Relaxed surfaces of La2Ir9B6 (P6/mmm)

Miller indices refer to the conventional cell with roughly a = 5.7 Å, c = 8.6 Å. A slab's termination, or an adsorbate's site, needn't be the most stable one. Unless it was free, the lattice is the bulk crystal's, which may come from another functional.

A (10-10) slab (12 B, 18 Ir and 4 La atoms), relaxed in RPBE with the first 17 atoms held:
34
Lattice="5.7491 0 0 0 8.655 0 0 0 23.9381" pbc="T T F"
B 2.875 1.429 6.776
B 2.875 7.227 6.776
Ir 1.451 0 7.409
Ir 4.298 0 7.409
Ir 1.447 2.852 7.385
Ir 4.302 2.852 7.385
Ir 1.447 5.803 7.385
Ir 4.302 5.803 7.385
B 2.875 4.328 7.683
B 0 1.456 8.219
B 0 4.328 8.162
B 0 7.199 8.219
Ir 0 0 9.889
La 2.875 1.78 9.889
Ir 0 2.917 9.889
Ir 0 5.738 9.889
La 2.875 6.875 9.889
B 0 1.44 11.566
B 0 4.328 11.553
B 0 7.215 11.566
Ir 1.441 2.918 12.335
Ir 4.308 2.918 12.335
Ir 1.441 5.737 12.335
Ir 4.308 5.737 12.335
Ir 1.435 0 12.363
Ir 4.314 0 12.363
B 2.875 4.328 13.282
B 2.875 1.436 13.354
B 2.875 7.219 13.354
La 0 1.875 14.727
La 0 6.781 14.727
Ir 2.875 2.923 14.819
Ir 2.875 5.732 14.819
Ir 2.875 0 14.85

A (10-10) slab (12 B, 18 Ir and 4 La atoms), relaxed in RPBE with the first 17 atoms held:
34
Lattice="5.7491 0 0 0 8.655 0 0 0 23.9381" pbc="T T F"
Ir 2.875 0 6.572
Ir 2.875 2.923 6.595
Ir 2.875 5.732 6.595
La 0 1.87 6.686
La 0 6.786 6.686
B 2.875 1.434 8.073
B 2.875 4.328 8.136
B 2.875 7.221 8.073
Ir 1.437 0 9.059
Ir 4.312 0 9.059
Ir 1.437 2.917 9.059
Ir 4.312 2.917 9.059
Ir 1.437 5.738 9.059
Ir 4.312 5.738 9.059
B 0 1.447 9.889
B 0 4.328 9.889
B 0 7.208 9.889
Ir 0 0 11.537
La 2.875 1.77 11.51
Ir 0 2.926 11.538
Ir 0 5.729 11.538
La 2.875 6.885 11.51
B 0 1.458 13.207
B 0 7.197 13.207
B 0 4.328 13.27
B 2.875 4.328 13.725
Ir 1.451 0 14.01
Ir 4.298 0 14.01
Ir 1.449 2.852 14.035
Ir 4.301 2.852 14.035
Ir 1.449 5.803 14.035
Ir 4.301 5.803 14.035
B 2.875 1.429 14.641
B 2.875 7.226 14.641

A (10-10) slab with H added as an adsorbate (24 B, 1 H, 36 Ir and 8 La atoms), relaxed in RPBE with the first 34 atoms held:
69
Lattice="5.7491 8.655 0 -5.7491 8.655 0 0 0 23.9381" pbc="T T F"
B -2.875 7.227 6.776
B 2.875 7.227 6.776
B -2.875 10.084 6.776
B 2.875 10.084 6.776
Ir -1.447 2.852 7.385
Ir 1.447 2.852 7.385
Ir -1.447 5.803 7.385
Ir 1.447 5.803 7.385
Ir -4.298 8.655 7.409
Ir -1.451 8.655 7.409
Ir 1.451 8.655 7.409
Ir 4.298 8.655 7.409
Ir -1.447 11.507 7.385
Ir 1.447 11.507 7.385
Ir -1.447 14.458 7.385
Ir 1.447 14.458 7.385
B -2.875 4.328 7.683
B 2.875 4.328 7.683
B 0 1.456 8.219
B 0 4.328 8.162
B 0 7.199 8.219
B 0 10.111 8.219
B 0 12.983 8.162
B 0 15.854 8.219
Ir 0 0 9.889
Ir 0 2.917 9.889
Ir 0 5.738 9.889
La -2.875 6.875 9.889
La 2.875 6.875 9.889
Ir 0 8.655 9.889
La -2.875 10.435 9.889
La 2.875 10.435 9.889
Ir 0 11.572 9.889
Ir 0 14.393 9.889
B 0.014 1.436 11.573
B 0.003 4.327 11.56
B -0.015 7.222 11.569
B -0.015 10.088 11.569
B 0.003 12.983 11.56
B 0.014 15.874 11.573
Ir -1.436 2.912 12.322
Ir 1.451 2.919 12.328
Ir -1.44 5.737 12.336
Ir 1.442 5.743 12.329
Ir -4.307 8.655 12.347
Ir -1.44 11.573 12.336
Ir 1.442 11.567 12.329
Ir -1.436 14.398 12.322
Ir 1.451 14.391 12.328
Ir -1.446 8.655 12.418
Ir 1.427 8.655 12.352
Ir 4.313 8.655 12.359
B 2.873 4.356 13.267
B 2.878 7.233 13.341
B 2.878 10.077 13.341
B 2.873 12.955 13.267
B -2.86 7.191 13.375
B -2.86 10.12 13.375
La 0.042 1.88 14.729
La -0.012 6.772 14.728
La -0.012 10.538 14.728
La 0.042 15.43 14.729
Ir -2.865 5.657 14.817
Ir 2.906 5.761 14.812
Ir 2.802 8.655 14.845
Ir 2.906 11.549 14.812
Ir -2.865 11.653 14.817
Ir -2.974 8.655 14.854
H -3.996 8.655 16.173

A (10-10) slab with H added as an adsorbate (24 B, 1 H, 36 Ir and 8 La atoms), relaxed in RPBE with the first 34 atoms held:
69
Lattice="5.7491 8.655 0 -5.7491 8.655 0 0 0 23.9381" pbc="T T F"
B -2.875 7.227 6.776
B 2.875 7.227 6.776
B -2.875 10.084 6.776
B 2.875 10.084 6.776
Ir -1.447 2.852 7.385
Ir 1.447 2.852 7.385
Ir -1.447 5.803 7.385
Ir 1.447 5.803 7.385
Ir -4.298 8.655 7.409
Ir -1.451 8.655 7.409
Ir 1.451 8.655 7.409
Ir 4.298 8.655 7.409
Ir -1.447 11.507 7.385
Ir 1.447 11.507 7.385
Ir -1.447 14.458 7.385
Ir 1.447 14.458 7.385
B -2.875 4.328 7.683
B 2.875 4.328 7.683
B 0 1.456 8.219
B 0 4.328 8.162
B 0 7.199 8.219
B 0 10.111 8.219
B 0 12.983 8.162
B 0 15.854 8.219
Ir 0 0 9.889
Ir 0 2.917 9.889
Ir 0 5.738 9.889
La -2.875 6.875 9.889
La 2.875 6.875 9.889
Ir 0 8.655 9.889
La -2.875 10.435 9.889
La 2.875 10.435 9.889
Ir 0 11.572 9.889
Ir 0 14.393 9.889
B 0.012 1.446 11.575
B 0.013 4.32 11.561
B 0.001 7.214 11.57
B -0.017 10.104 11.571
B -0.019 12.973 11.559
B -0.001 15.87 11.57
Ir -1.443 2.916 12.332
Ir 1.449 2.914 12.342
Ir -1.44 5.73 12.326
Ir 1.445 5.728 12.331
Ir 1.427 11.569 12.334
Ir -1.445 14.386 12.329
Ir 1.44 14.383 12.325
Ir -4.311 8.658 12.363
Ir -1.436 8.657 12.359
Ir 1.434 8.658 12.361
Ir 4.315 8.657 12.353
Ir -1.47 11.573 12.358
B 2.884 4.37 13.319
B -2.878 7.194 13.328
B 2.873 7.242 13.343
B 2.87 10.107 13.344
B 2.871 12.972 13.281
B -2.869 10.053 13.377
La 0.003 1.885 14.741
La 0.007 6.773 14.716
La -0.055 10.538 14.737
La 0.007 15.423 14.713
Ir -2.86 5.726 14.814
Ir 2.877 5.821 14.836
Ir 2.906 8.681 14.845
Ir -2.915 11.583 14.826
Ir 2.84 11.577 14.821
Ir -2.85 8.574 14.85
H -3.405 11.598 16.4

A (10-10) slab with H added as an adsorbate (24 B, 1 H, 36 Ir and 8 La atoms), relaxed in RPBE with the first 34 atoms held:
69
Lattice="5.7491 8.655 0 -5.7491 8.655 0 0 0 23.9381" pbc="T T F"
B -2.875 7.227 6.776
B 2.875 7.227 6.776
B -2.875 10.084 6.776
B 2.875 10.084 6.776
Ir -1.447 2.852 7.385
Ir 1.447 2.852 7.385
Ir -1.447 5.803 7.385
Ir 1.447 5.803 7.385
Ir -4.298 8.655 7.409
Ir -1.451 8.655 7.409
Ir 1.451 8.655 7.409
Ir 4.298 8.655 7.409
Ir -1.447 11.507 7.385
Ir 1.447 11.507 7.385
Ir -1.447 14.458 7.385
Ir 1.447 14.458 7.385
B -2.875 4.328 7.683
B 2.875 4.328 7.683
B 0 1.456 8.219
B 0 4.328 8.162
B 0 7.199 8.219
B 0 10.111 8.219
B 0 12.983 8.162
B 0 15.854 8.219
Ir 0 0 9.889
Ir 0 2.917 9.889
Ir 0 5.738 9.889
La -2.875 6.875 9.889
La 2.875 6.875 9.889
Ir 0 8.655 9.889
La -2.875 10.435 9.889
La 2.875 10.435 9.889
Ir 0 11.572 9.889
Ir 0 14.393 9.889
B 0 1.444 11.569
B 0.006 4.328 11.568
B 0 7.211 11.569
B 0 10.099 11.569
B -0.006 12.983 11.568
B 0 15.866 11.569
Ir -1.441 2.919 12.331
Ir 1.452 2.913 12.333
Ir -1.441 5.736 12.331
Ir 1.452 5.742 12.333
Ir -1.452 11.568 12.333
Ir 1.441 11.574 12.331
Ir -1.452 14.397 12.333
Ir 1.441 14.391 12.331
Ir -4.313 8.655 12.356
Ir -1.436 8.655 12.356
Ir 1.436 8.655 12.356
Ir 4.313 8.655 12.356
B -2.875 4.328 13.292
B 2.875 4.328 13.275
B -2.875 7.211 13.35
B 2.875 7.239 13.358
B -2.875 10.071 13.358
B 2.875 10.099 13.35
La 0.026 1.872 14.718
La 0.026 6.783 14.718
La -0.026 10.527 14.718
La -0.026 15.438 14.718
Ir -2.875 5.738 14.817
Ir 2.875 5.697 14.839
Ir -2.875 8.634 14.849
Ir 2.875 8.676 14.849
Ir -2.875 11.613 14.839
Ir 2.875 11.572 14.817
H 2.875 4.328 16.073

A (10-10) slab with CO added as an adsorbate (24 B, 1 C, 36 Ir, 8 La and 1 O atoms), relaxed in RPBE with the first 34 atoms held:
70
Lattice="5.7491 8.655 0 -5.7491 8.655 0 0 0 23.9381" pbc="T T F"
B -2.875 7.227 6.776
B 2.875 7.227 6.776
B -2.875 10.084 6.776
B 2.875 10.084 6.776
Ir -1.447 2.852 7.385
Ir 1.447 2.852 7.385
Ir -1.447 5.803 7.385
Ir 1.447 5.803 7.385
Ir -4.298 8.655 7.409
Ir -1.451 8.655 7.409
Ir 1.451 8.655 7.409
Ir 4.298 8.655 7.409
Ir -1.447 11.507 7.385
Ir 1.447 11.507 7.385
Ir -1.447 14.458 7.385
Ir 1.447 14.458 7.385
B -2.875 4.328 7.683
B 2.875 4.328 7.683
B 0 1.456 8.219
B 0 4.328 8.162
B 0 7.199 8.219
B 0 10.111 8.219
B 0 12.983 8.162
B 0 15.854 8.219
Ir 0 0 9.889
Ir 0 2.917 9.889
Ir 0 5.738 9.889
La -2.875 6.875 9.889
La 2.875 6.875 9.889
Ir 0 8.655 9.889
La -2.875 10.435 9.889
La 2.875 10.435 9.889
Ir 0 11.572 9.889
Ir 0 14.393 9.889
B 0.011 1.446 11.575
B 0.015 4.327 11.572
B 0.011 7.209 11.575
B 0.007 10.09 11.561
B 0.007 12.983 11.561
B 0.007 15.875 11.56
Ir 1.461 2.917 12.342
Ir 1.461 5.739 12.342
Ir 1.44 8.641 12.347
Ir -4.309 8.669 12.347
Ir -1.425 11.567 12.323
Ir -1.425 14.398 12.323
Ir -1.42 2.905 12.351
Ir -1.42 5.75 12.351
Ir -1.434 8.645 12.364
Ir 4.315 8.665 12.364
Ir 1.457 11.557 12.352
Ir 1.457 14.408 12.352
B 2.836 12.982 13.202
B -2.854 7.226 13.326
B 2.896 10.084 13.326
B -2.855 12.983 13.268
B 2.888 7.24 13.372
B -2.861 10.07 13.372
La -0.022 10.428 14.71
La -0.022 15.537 14.71
Ir -2.807 5.687 14.824
Ir 2.974 5.726 14.812
Ir -2.775 11.584 14.812
Ir 2.942 11.622 14.824
La 0.113 2.085 14.881
La 0.113 6.57 14.881
Ir -2.964 8.613 14.854
Ir 2.785 8.697 14.854
C -1.72 4.327 15.825
O -0.471 4.327 16.142

A (10-10) slab with CO added as an adsorbate (24 B, 1 C, 36 Ir, 8 La and 1 O atoms), relaxed in RPBE with the first 34 atoms held:
70
Lattice="5.7491 8.655 0 -5.7491 8.655 0 0 0 23.9381" pbc="T T F"
B -2.875 7.227 6.776
B 2.875 7.227 6.776
B -2.875 10.084 6.776
B 2.875 10.084 6.776
Ir -1.447 2.852 7.385
Ir 1.447 2.852 7.385
Ir -1.447 5.803 7.385
Ir 1.447 5.803 7.385
Ir -4.298 8.655 7.409
Ir -1.451 8.655 7.409
Ir 1.451 8.655 7.409
Ir 4.298 8.655 7.409
Ir -1.447 11.507 7.385
Ir 1.447 11.507 7.385
Ir -1.447 14.458 7.385
Ir 1.447 14.458 7.385
B -2.875 4.328 7.683
B 2.875 4.328 7.683
B 0 1.456 8.219
B 0 4.328 8.162
B 0 7.199 8.219
B 0 10.111 8.219
B 0 12.983 8.162
B 0 15.854 8.219
Ir 0 0 9.889
Ir 0 2.917 9.889
Ir 0 5.738 9.889
La -2.875 6.875 9.889
La 2.875 6.875 9.889
Ir 0 8.655 9.889
La -2.875 10.435 9.889
La 2.875 10.435 9.889
Ir 0 11.572 9.889
Ir 0 14.393 9.889
B 0.017 1.428 11.57
B 0.001 4.327 11.556
B -0.016 7.227 11.57
B -0.016 10.082 11.57
B 0.001 12.983 11.556
B 0.017 15.882 11.57
Ir -1.436 2.911 12.324
Ir 1.444 2.914 12.33
Ir -1.442 5.742 12.332
Ir 1.438 5.744 12.325
Ir -1.441 11.568 12.332
Ir 1.438 11.565 12.324
Ir -1.436 14.398 12.323
Ir 1.444 14.396 12.33
Ir -4.297 8.655 12.414
Ir -1.451 8.655 12.415
Ir 1.428 8.655 12.357
Ir 4.322 8.655 12.358
B 2.876 4.352 13.259
B 2.876 7.234 13.339
B 2.876 10.075 13.339
B 2.876 12.957 13.259
B -2.874 7.176 13.358
B -2.873 10.134 13.359
La 0.033 1.884 14.732
La -0.027 6.772 14.736
La -0.027 10.536 14.736
La 0.031 15.429 14.73
Ir -2.876 5.645 14.814
Ir 2.881 5.753 14.803
Ir 2.872 8.655 14.845
Ir 2.88 11.556 14.803
Ir -2.874 11.664 14.814
Ir -2.877 8.654 14.925
C -2.861 8.647 16.794
O -2.842 8.643 17.973

A (10-10) slab with S added as an adsorbate (24 B, 36 Ir, 8 La and 1 S atoms), relaxed in RPBE with the first 34 atoms held:
69
Lattice="5.7491 8.655 0 -5.7491 8.655 0 0 0 23.9381" pbc="T T F"
B -2.875 7.227 6.776
B 2.875 7.227 6.776
B -2.875 10.084 6.776
B 2.875 10.084 6.776
Ir -1.447 2.852 7.385
Ir 1.447 2.852 7.385
Ir -1.447 5.803 7.385
Ir 1.447 5.803 7.385
Ir -4.298 8.655 7.409
Ir -1.451 8.655 7.409
Ir 1.451 8.655 7.409
Ir 4.298 8.655 7.409
Ir -1.447 11.507 7.385
Ir 1.447 11.507 7.385
Ir -1.447 14.458 7.385
Ir 1.447 14.458 7.385
B -2.875 4.328 7.683
B 2.875 4.328 7.683
B 0 1.456 8.219
B 0 4.328 8.162
B 0 7.199 8.219
B 0 10.111 8.219
B 0 12.983 8.162
B 0 15.854 8.219
Ir 0 0 9.889
Ir 0 2.917 9.889
Ir 0 5.738 9.889
La -2.875 6.875 9.889
La 2.875 6.875 9.889
Ir 0 8.655 9.889
La -2.875 10.435 9.889
La 2.875 10.435 9.889
Ir 0 11.572 9.889
Ir 0 14.393 9.889
B 0.002 1.441 11.564
B 0.024 4.328 11.561
B 0.002 7.214 11.564
B -0.002 10.096 11.564
B -0.024 12.983 11.561
B -0.002 15.869 11.564
Ir -1.432 2.922 12.332
Ir 1.456 2.905 12.345
Ir -1.432 5.733 12.332
Ir 1.456 5.75 12.345
Ir -1.456 11.561 12.345
Ir 1.432 11.577 12.332
Ir -1.456 14.405 12.345
Ir 1.432 14.388 12.332
Ir -4.314 8.657 12.361
Ir -1.435 8.657 12.361
Ir 1.435 8.653 12.361
Ir 4.314 8.653 12.361
B 2.875 4.328 13.224
B -2.875 4.328 13.278
B -2.875 7.198 13.328
B 2.875 10.112 13.328
B 2.875 7.271 13.387
B -2.875 10.039 13.387
La 0.025 1.864 14.724
La 0.025 6.791 14.724
La -0.025 10.519 14.724
La -0.025 15.446 14.724
Ir -2.875 5.734 14.809
Ir 2.875 5.671 14.82
Ir -2.875 11.639 14.82
Ir 2.875 11.576 14.809
Ir -2.875 8.573 14.859
Ir 2.875 8.737 14.859
S 2.875 4.328 16.686

A (10-10) slab with S added as an adsorbate (24 B, 36 Ir, 8 La and 1 S atoms), relaxed in RPBE with the first 34 atoms held:
69
Lattice="5.7491 8.655 0 -5.7491 8.655 0 0 0 23.9381" pbc="T T F"
B -2.875 7.227 6.776
B 2.875 7.227 6.776
B -2.875 10.084 6.776
B 2.875 10.084 6.776
Ir -1.447 2.852 7.385
Ir 1.447 2.852 7.385
Ir -1.447 5.803 7.385
Ir 1.447 5.803 7.385
Ir -4.298 8.655 7.409
Ir -1.451 8.655 7.409
Ir 1.451 8.655 7.409
Ir 4.298 8.655 7.409
Ir -1.447 11.507 7.385
Ir 1.447 11.507 7.385
Ir -1.447 14.458 7.385
Ir 1.447 14.458 7.385
B -2.875 4.328 7.683
B 2.875 4.328 7.683
B 0 1.456 8.219
B 0 4.328 8.162
B 0 7.199 8.219
B 0 10.111 8.219
B 0 12.983 8.162
B 0 15.854 8.219
Ir 0 0 9.889
Ir 0 2.917 9.889
Ir 0 5.738 9.889
La -2.875 6.875 9.889
La 2.875 6.875 9.889
Ir 0 8.655 9.889
La -2.875 10.435 9.889
La 2.875 10.435 9.889
Ir 0 11.572 9.889
Ir 0 14.393 9.889
B 0.019 1.441 11.573
B 0.001 4.326 11.551
B 0.002 7.212 11.563
B -0.02 10.097 11.574
B -0.003 12.98 11.552
B -0.004 15.867 11.563
Ir -1.439 2.91 12.328
Ir -1.445 5.735 12.328
Ir 1.44 5.731 12.334
Ir 1.438 11.565 12.329
Ir -1.441 14.387 12.334
Ir 1.444 14.39 12.328
Ir 1.445 2.93 12.358
Ir -4.305 8.637 12.372
Ir -1.446 8.637 12.372
Ir 1.43 8.657 12.355
Ir 4.317 8.657 12.355
Ir -1.446 11.586 12.358
B -2.876 10.101 13.236
B 2.873 4.375 13.331
B 2.874 7.235 13.331
B 2.874 12.971 13.261
B -2.875 7.163 13.382
B 2.875 10.092 13.351
La -0.044 1.848 14.746
La -0.033 6.764 14.718
La 0.041 10.503 14.75
La 0.034 15.419 14.717
Ir -2.874 5.659 14.834
Ir 2.876 5.82 14.835
Ir -2.875 8.739 14.825
Ir 2.868 8.653 14.843
Ir -2.875 11.5 14.799
Ir 2.873 11.587 14.816
S -2.875 10.136 16.688

A (10-10) slab with H added as an adsorbate (12 B, 1 H, 18 Ir and 4 La atoms), relaxed in RPBE with the first 17 atoms held:
35
Lattice="5.7491 0 0 0 8.655 0 0 0 23.9381" pbc="T T F"
B 2.875 1.429 6.776
B 2.875 7.227 6.776
Ir 1.451 0 7.409
Ir 4.298 0 7.409
Ir 1.447 2.852 7.385
Ir 4.302 2.852 7.385
Ir 1.447 5.803 7.385
Ir 4.302 5.803 7.385
B 2.875 4.328 7.683
B 0 1.456 8.219
B 0 4.328 8.162
B 0 7.199 8.219
Ir 0 0 9.889
La 2.875 1.78 9.889
Ir 0 2.917 9.889
Ir 0 5.738 9.889
La 2.875 6.875 9.889
B 0 1.431 11.566
B 0.007 4.328 11.556
B 0 7.224 11.566
Ir 1.434 0 12.342
Ir 1.451 2.912 12.326
Ir 4.32 2.913 12.327
Ir 1.451 5.743 12.326
Ir 4.32 5.742 12.327
Ir 4.307 0 12.42
B 2.872 4.328 13.248
B 2.888 1.451 13.349
B 2.888 7.204 13.349
La 0.027 1.886 14.731
La 0.027 6.769 14.731
Ir 2.747 0 14.847
Ir 2.934 2.962 14.803
Ir 2.934 5.693 14.803
H 1.726 0 16.165

A (10-10) slab with H added as an adsorbate (12 B, 1 H, 18 Ir and 4 La atoms), relaxed in RPBE with the first 17 atoms held:
35
Lattice="5.7491 0 0 0 8.655 0 0 0 23.9381" pbc="T T F"
B 2.875 1.429 6.776
B 2.875 7.227 6.776
Ir 1.451 0 7.409
Ir 4.298 0 7.409
Ir 1.447 2.852 7.385
Ir 4.302 2.852 7.385
Ir 1.447 5.803 7.385
Ir 4.302 5.803 7.385
B 2.875 4.328 7.683
B 0 1.456 8.219
B 0 4.328 8.162
B 0 7.199 8.219
Ir 0 0 9.889
La 2.875 1.78 9.889
Ir 0 2.917 9.889
Ir 0 5.738 9.889
La 2.875 6.875 9.889
B 0 1.457 11.571
B 0 4.312 11.558
B 0 7.212 11.562
Ir 1.453 2.914 12.347
Ir 4.296 2.914 12.347
Ir 1.438 5.724 12.33
Ir 4.311 5.724 12.33
Ir 1.431 0.007 12.358
Ir 4.318 0.007 12.358
B 2.875 1.408 13.345
B 2.875 4.362 13.305
B 2.875 7.22 13.309
La 0 6.788 14.707
La 0 1.928 14.761
Ir 2.875 2.92 14.821
Ir 2.875 5.82 14.826
Ir 2.875 8.604 14.842
H 2.875 2.938 16.466

A (10-10) slab with H added as an adsorbate (12 B, 1 H, 18 Ir and 4 La atoms), relaxed in RPBE with the first 17 atoms held:
35
Lattice="5.7491 0 0 0 8.655 0 0 0 23.9381" pbc="T T F"
B 2.875 1.429 6.776
B 2.875 7.227 6.776
Ir 1.451 0 7.409
Ir 4.298 0 7.409
Ir 1.447 2.852 7.385
Ir 4.302 2.852 7.385
Ir 1.447 5.803 7.385
Ir 4.302 5.803 7.385
B 2.875 4.328 7.683
B 0 1.456 8.219
B 0 4.328 8.162
B 0 7.199 8.219
Ir 0 0 9.889
La 2.875 1.78 9.889
Ir 0 2.917 9.889
Ir 0 5.738 9.889
La 2.875 6.875 9.889
B 0 1.45 11.565
B 0 4.328 11.568
B 0 7.205 11.565
Ir 1.449 2.916 12.334
Ir 4.3 2.916 12.334
Ir 1.449 5.739 12.334
Ir 4.3 5.739 12.334
Ir 1.433 0 12.353
Ir 4.316 0 12.353
B 2.875 1.424 13.335
B 2.875 4.328 13.292
B 2.875 7.231 13.335
La 0 1.869 14.707
La 0 6.786 14.707
Ir 2.875 0 14.838
Ir 2.875 2.934 14.839
Ir 2.875 5.721 14.839
H 2.875 4.328 16.03

A (10-10) slab with OH added as an adsorbate (24 B, 1 H, 36 Ir, 8 La and 1 O atoms), relaxed in RPBE with the first 34 atoms held:
70
Lattice="5.7491 8.655 0 -5.7491 8.655 0 0 0 23.9381" pbc="T T F"
Ir -2.875 5.732 6.595
Ir 2.875 5.732 6.595
Ir -2.875 8.655 6.572
Ir 2.875 8.655 6.572
Ir -2.875 11.578 6.595
Ir 2.875 11.578 6.595
La 0 1.87 6.686
La 0 6.786 6.686
La 0 10.525 6.686
La 0 15.441 6.686
B -2.875 4.328 8.136
B 2.875 4.328 8.136
B -2.875 7.221 8.073
B 2.875 7.221 8.073
B -2.875 10.09 8.073
B 2.875 10.09 8.073
Ir -1.437 2.917 9.059
Ir 1.437 2.917 9.059
Ir -1.437 5.738 9.059
Ir 1.437 5.738 9.059
Ir -4.312 8.655 9.059
Ir -1.437 8.655 9.059
Ir 1.437 8.655 9.059
Ir 4.312 8.655 9.059
Ir -1.437 11.572 9.059
Ir 1.437 11.572 9.059
Ir -1.437 14.393 9.059
Ir 1.437 14.393 9.059
B 0 1.447 9.889
B 0 4.328 9.889
B 0 7.208 9.889
B 0 10.102 9.889
B 0 12.983 9.889
B 0 15.863 9.889
Ir 0 2.907 11.503
Ir 0 5.749 11.502
La -2.858 6.887 11.485
La 2.858 6.887 11.485
Ir 0 8.676 11.548
La -2.891 10.424 11.484
La 2.891 10.424 11.484
Ir 0 11.579 11.522
Ir 0 14.385 11.522
Ir 0 17.288 11.548
B 0 1.523 13.199
B 0 7.132 13.199
B 0 10.121 13.209
B 0 12.982 13.24
B 0 15.844 13.209
B -2.79 4.326 13.644
B 2.79 4.326 13.644
Ir -4.288 8.641 13.988
Ir 4.288 8.641 13.988
Ir -1.462 8.669 13.989
Ir 1.462 8.669 13.989
Ir -1.48 11.535 13.965
Ir 1.48 11.535 13.965
Ir -1.481 14.429 13.965
Ir 1.481 14.429 13.965
Ir -1.402 2.882 14.121
Ir 1.402 2.882 14.121
Ir -1.402 5.773 14.121
Ir 1.402 5.773 14.121
B -2.844 7.19 14.589
B 2.844 7.19 14.589
B -2.905 10.12 14.588
B 2.905 10.12 14.588
B 0 4.321 15.218
O 0 4.267 16.599
H 0 5.132 17.041

A (10-10) slab with OH added as an adsorbate (24 B, 1 H, 36 Ir, 8 La and 1 O atoms), relaxed in RPBE with the first 34 atoms held:
70
Lattice="5.7491 8.655 0 -5.7491 8.655 0 0 0 23.9381" pbc="T T F"
B -2.875 7.227 6.776
B 2.875 7.227 6.776
B -2.875 10.084 6.776
B 2.875 10.084 6.776
Ir -1.447 2.852 7.385
Ir 1.447 2.852 7.385
Ir -1.447 5.803 7.385
Ir 1.447 5.803 7.385
Ir -4.298 8.655 7.409
Ir -1.451 8.655 7.409
Ir 1.451 8.655 7.409
Ir 4.298 8.655 7.409
Ir -1.447 11.507 7.385
Ir 1.447 11.507 7.385
Ir -1.447 14.458 7.385
Ir 1.447 14.458 7.385
B -2.875 4.328 7.683
B 2.875 4.328 7.683
B 0 1.456 8.219
B 0 4.328 8.162
B 0 7.199 8.219
B 0 10.111 8.219
B 0 12.983 8.162
B 0 15.854 8.219
Ir 0 0 9.889
Ir 0 2.917 9.889
Ir 0 5.738 9.889
La -2.875 6.875 9.889
La 2.875 6.875 9.889
Ir 0 8.655 9.889
La -2.875 10.435 9.889
La 2.875 10.435 9.889
Ir 0 11.572 9.889
Ir 0 14.393 9.889
B 0.001 1.431 11.587
B 0.001 4.317 11.568
B -0.002 7.212 11.568
B -0.002 10.098 11.568
B 0.001 12.993 11.568
B 0.001 15.879 11.587
Ir -1.443 2.9 12.324
Ir 1.448 2.9 12.325
Ir -1.442 5.73 12.32
Ir 1.446 5.729 12.319
Ir -1.433 8.655 12.335
Ir 1.432 8.655 12.329
Ir -1.442 11.58 12.32
Ir 1.446 11.581 12.319
Ir -1.443 14.41 12.324
Ir 1.448 14.41 12.325
Ir -4.3 8.655 12.373
Ir 4.295 8.655 12.364
B -2.874 4.326 13.263
B 2.875 4.329 13.263
B 2.885 7.213 13.347
B 2.885 10.097 13.347
B -2.887 7.214 13.357
B -2.887 10.096 13.357
La 0.007 6.79 14.734
La 0.007 10.52 14.734
Ir -2.848 5.71 14.81
Ir 2.875 5.719 14.81
Ir -2.656 8.655 14.835
Ir 2.666 8.655 14.828
Ir -2.848 11.6 14.81
Ir 2.875 11.591 14.81
La 0.006 1.909 14.851
La 0.006 15.401 14.851
O 5.625 8.655 16.29
H 4.873 8.655 16.912

A (10-10) slab with OH added as an adsorbate (24 B, 1 H, 36 Ir, 8 La and 1 O atoms), relaxed in RPBE with the first 34 atoms held:
70
Lattice="5.7491 8.655 0 -5.7491 8.655 0 0 0 23.9381" pbc="T T F"
B -2.875 7.227 6.776
B 2.875 7.227 6.776
B -2.875 10.084 6.776
B 2.875 10.084 6.776
Ir -1.447 2.852 7.385
Ir 1.447 2.852 7.385
Ir -1.447 5.803 7.385
Ir 1.447 5.803 7.385
Ir -4.298 8.655 7.409
Ir -1.451 8.655 7.409
Ir 1.451 8.655 7.409
Ir 4.298 8.655 7.409
Ir -1.447 11.507 7.385
Ir 1.447 11.507 7.385
Ir -1.447 14.458 7.385
Ir 1.447 14.458 7.385
B -2.875 4.328 7.683
B 2.875 4.328 7.683
B 0 1.456 8.219
B 0 4.328 8.162
B 0 7.199 8.219
B 0 10.111 8.219
B 0 12.983 8.162
B 0 15.854 8.219
Ir 0 0 9.889
Ir 0 2.917 9.889
Ir 0 5.738 9.889
La -2.875 6.875 9.889
La 2.875 6.875 9.889
Ir 0 8.655 9.889
La -2.875 10.435 9.889
La 2.875 10.435 9.889
Ir 0 11.572 9.889
Ir 0 14.393 9.889
B 0.017 1.434 11.577
B 0.006 4.323 11.562
B -0.007 7.219 11.567
B -0.007 10.091 11.567
B 0.007 12.987 11.562
B 0.018 15.876 11.577
Ir -1.435 2.904 12.319
Ir 1.454 2.913 12.325
Ir -1.435 5.734 12.33
Ir 1.446 5.739 12.324
Ir -4.301 8.655 12.345
Ir 1.433 8.655 12.34
Ir -1.435 11.577 12.33
Ir 1.446 11.57 12.324
Ir -1.435 14.406 12.319
Ir 1.454 14.397 12.326
Ir -1.429 8.655 12.415
Ir 4.311 8.655 12.364
B 2.879 4.361 13.255
B 2.889 7.233 13.34
B 2.89 10.076 13.342
B 2.879 12.949 13.256
B -2.862 7.186 13.36
B -2.862 10.126 13.359
La -0.014 6.779 14.725
La -0.014 10.531 14.726
La 0.049 1.909 14.796
Ir -2.853 5.649 14.806
Ir 2.905 5.76 14.813
Ir -2.906 8.656 14.814
Ir 2.718 8.654 14.843
Ir 2.903 11.55 14.812
Ir -2.852 11.661 14.805
La 0.049 15.4 14.797
O -4.749 8.655 16.158
H -4.503 8.655 17.097
